Relaxed structures: Fm-3m RbBr(100) on Pnma ScAlO3(100)

3 cells of RbBr(100) on 2 of ScAlO3(100), with [011] along [001]; the film is strained by +1.6% and −1.2% in the plane and +0.2% along its normal. The learned potential PET-MAD placed the film on the substrate, for up to three pairs of terminations. DFT then relaxed up to 6 Å on each side of the interface, with the rest of the substrate held and the rest of the film rigid, and the same atoms of each slab alone.

The interface (28 Al, 18 Br, 84 O, 18 Rb and 28 Sc atoms), relaxed in r2SCAN+rVV10:
176
Lattice="4.9255 0 0 0 14.3663 0 0 0 50.4" pbc="T T F"
O 3.264 0.16 6.608
O 3.263 3.433 6.608
O 3.264 7.343 6.608
O 3.263 10.616 6.608
O 0.538 1.796 7.14
O 0.538 8.979 7.14
Sc 2.614 5.389 7.208
Sc 2.614 12.572 7.208
O 4.576 5.387 7.532
O 4.576 12.57 7.532
Al 4.822 0.117 7.559
Sc 2.485 1.797 7.61
Al 4.822 3.475 7.559
Al 4.822 7.3 7.559
Sc 2.485 8.98 7.61
Al 4.822 10.658 7.559
O 1.48 4.022 8.444
O 1.48 6.753 8.445
O 1.48 11.205 8.444
O 1.48 13.936 8.445
O 4.004 0.423 9.127
O 4.003 3.168 9.126
O 4.004 7.606 9.127
O 4.003 10.351 9.126
Sc 0.152 5.387 9.695
Sc 0.152 12.57 9.695
O 1.853 1.795 9.793
O 1.853 8.978 9.793
Al 2.45 0.029 10.047
Al 2.449 3.563 10.048
Al 2.45 7.212 10.047
Al 2.449 10.746 10.048
O 3.044 5.386 10.221
O 3.044 12.57 10.221
Sc 4.826 1.796 10.455
Sc 4.826 8.979 10.455
O 0.958 4.037 11.09
O 0.96 6.739 11.091
O 0.958 11.22 11.09
O 0.96 13.922 11.091
O 3.404 0.435 11.656
O 3.404 3.157 11.656
O 3.404 7.618 11.656
O 3.404 10.34 11.656
Sc 2.359 5.387 12.309
Sc 2.359 12.57 12.309
O 0.585 1.796 12.449
O 0.585 8.979 12.449
Al 0 0 12.674
Al 0 3.592 12.674
Al 0 7.183 12.674
Al 0 10.775 12.674
O 4.34 5.387 12.899
O 4.34 12.57 12.899
Sc 2.567 1.796 13.039
Sc 2.567 8.979 13.039
O 1.522 4.026 13.692
O 1.522 6.749 13.692
O 1.522 11.209 13.692
O 1.522 13.932 13.692
O 3.984 0.435 14.268
O 3.984 3.157 14.268
O 3.984 7.618 14.268
O 3.984 10.34 14.268
Sc 0.104 5.387 14.921
Sc 0.104 12.57 14.921
O 1.878 1.796 15.061
O 1.878 8.979 15.061
Al 2.463 0 15.286
Al 2.463 3.592 15.286
Al 2.463 7.183 15.286
Al 2.463 10.775 15.286
O 3.048 5.387 15.511
O 3.048 12.57 15.511
Sc 4.822 1.796 15.651
Sc 4.822 8.979 15.651
O 0.941 4.026 16.304
O 0.941 6.749 16.304
O 0.941 11.209 16.304
O 0.941 13.932 16.304
O 3.404 0.435 16.88
O 3.404 3.157 16.88
O 3.404 7.618 16.88
O 3.404 10.34 16.88
Sc 2.359 5.387 17.532
Sc 2.359 12.57 17.532
O 0.585 1.796 17.672
O 0.585 8.979 17.672
Al 0 0 17.897
Al 0 3.592 17.897
Al 0 7.183 17.897
Al 0 10.775 17.897
O 4.34 5.387 18.122
O 4.34 12.57 18.122
Sc 2.567 1.796 18.262
Sc 2.567 8.979 18.262
O 1.522 4.026 18.915
O 1.522 6.749 18.915
O 1.522 11.209 18.915
O 1.522 13.932 18.915
O 3.973 0.439 19.497
O 3.97 3.149 19.489
O 3.97 7.626 19.489
O 3.973 10.336 19.497
Sc 0.092 5.388 20.105
Sc 0.1 12.57 20.115
O 1.882 1.797 20.329
O 1.883 8.978 20.329
Al 2.464 3.609 20.519
Al 2.464 7.166 20.519
Al 2.478 10.799 20.543
Al 2.477 14.342 20.543
O 3.062 5.388 20.765
O 3.075 12.571 20.805
Sc 4.797 1.796 20.882
Sc 4.798 8.979 20.883
O 0.904 4.022 21.442
O 0.904 6.754 21.441
O 0.923 11.198 21.451
O 0.922 13.944 21.451
O 3.408 3.171 22.148
O 3.408 7.604 22.147
O 3.429 0.447 22.169
O 3.429 10.328 22.169
Sc 2.395 5.388 22.867
O 0.416 1.812 22.973
Al 0.058 3.706 23.012
Al 0.058 7.07 23.012
O 0.417 8.964 22.973
Al 0.098 10.874 23.008
Sc 2.434 12.571 22.987
Al 0.098 14.268 23.008
O 4.388 12.571 23.421
Sc 2.356 1.851 23.473
O 4.323 5.388 23.452
Sc 2.356 8.925 23.473
O 1.575 3.843 23.969
O 1.575 6.932 23.969
O 1.615 10.94 24.012
O 1.615 14.203 24.012
Br 3.636 2.454 25.907
Br 3.638 8.331 25.906
Rb 0.873 5.386 26.153
Rb 1.138 0.282 26.716
Rb 1.139 10.507 26.715
Br 3.601 12.578 27.025
Br 1.012 5.41 29.783
Rb 3.479 2.994 29.934
Rb 3.479 7.826 29.929
Br 1.019 0.68 30.123
Br 1.02 10.141 30.126
Rb 3.483 12.592 30.216
Rb 1.007 0.628 33.481
Br 3.47 3.023 33.481
Rb 1.007 5.417 33.481
Br 3.47 7.812 33.481
Rb 1.007 10.206 33.481
Br 3.47 12.6 33.481
Br 1.007 0.628 36.917
Rb 3.47 3.023 36.917
Br 1.007 5.417 36.917
Rb 3.47 7.812 36.917
Br 1.007 10.206 36.917
Rb 3.47 12.6 36.917
Rb 1.019 0.637 40.361
Br 3.465 3.023 40.354
Rb 1.019 5.426 40.361
Br 3.465 7.812 40.354
Rb 1.019 10.215 40.361
Br 3.465 12.6 40.354
Br 1.006 0.627 43.779
Rb 3.47 3.023 43.781
Br 1.006 5.416 43.779
Rb 3.47 7.812 43.781
Br 1.006 10.205 43.779
Rb 3.47 12.601 43.781

The strained slab of Fm-3m RbBr(100) alone (18 Br and 18 Rb atoms), relaxed in r2SCAN+rVV10:
36
Lattice="4.9255 0 0 0 14.3663 0 0 0 30.24" pbc="T T F"
Br 3.459 3.034 6.544
Rb 0.997 5.427 6.544
Br 3.458 7.827 6.544
Br 3.463 12.614 6.539
Rb 1.003 0.638 6.552
Rb 1.003 10.217 6.552
Br 0.996 0.638 9.967
Rb 3.462 3.034 9.953
Br 0.997 5.426 9.966
Rb 3.461 7.815 9.953
Br 0.997 10.215 9.967
Rb 3.46 12.607 9.965
Rb 0.993 0.633 13.402
Br 3.456 3.027 13.402
Rb 0.993 5.421 13.402
Br 3.456 7.816 13.402
Rb 0.993 10.21 13.402
Br 3.456 12.605 13.402
Br 0.993 0.633 16.838
Rb 3.456 3.027 16.838
Br 0.993 5.421 16.838
Rb 3.456 7.816 16.838
Br 0.993 10.21 16.838
Rb 3.456 12.605 16.838
Rb 1.005 0.642 20.282
Br 3.451 3.027 20.274
Rb 1.005 5.43 20.282
Br 3.451 7.816 20.274
Rb 1.005 10.219 20.282
Br 3.451 12.605 20.274
Br 0.992 0.632 23.7
Rb 3.456 3.027 23.701
Br 0.992 5.421 23.7
Rb 3.456 7.816 23.701
Br 0.992 10.209 23.7
Rb 3.456 12.605 23.701
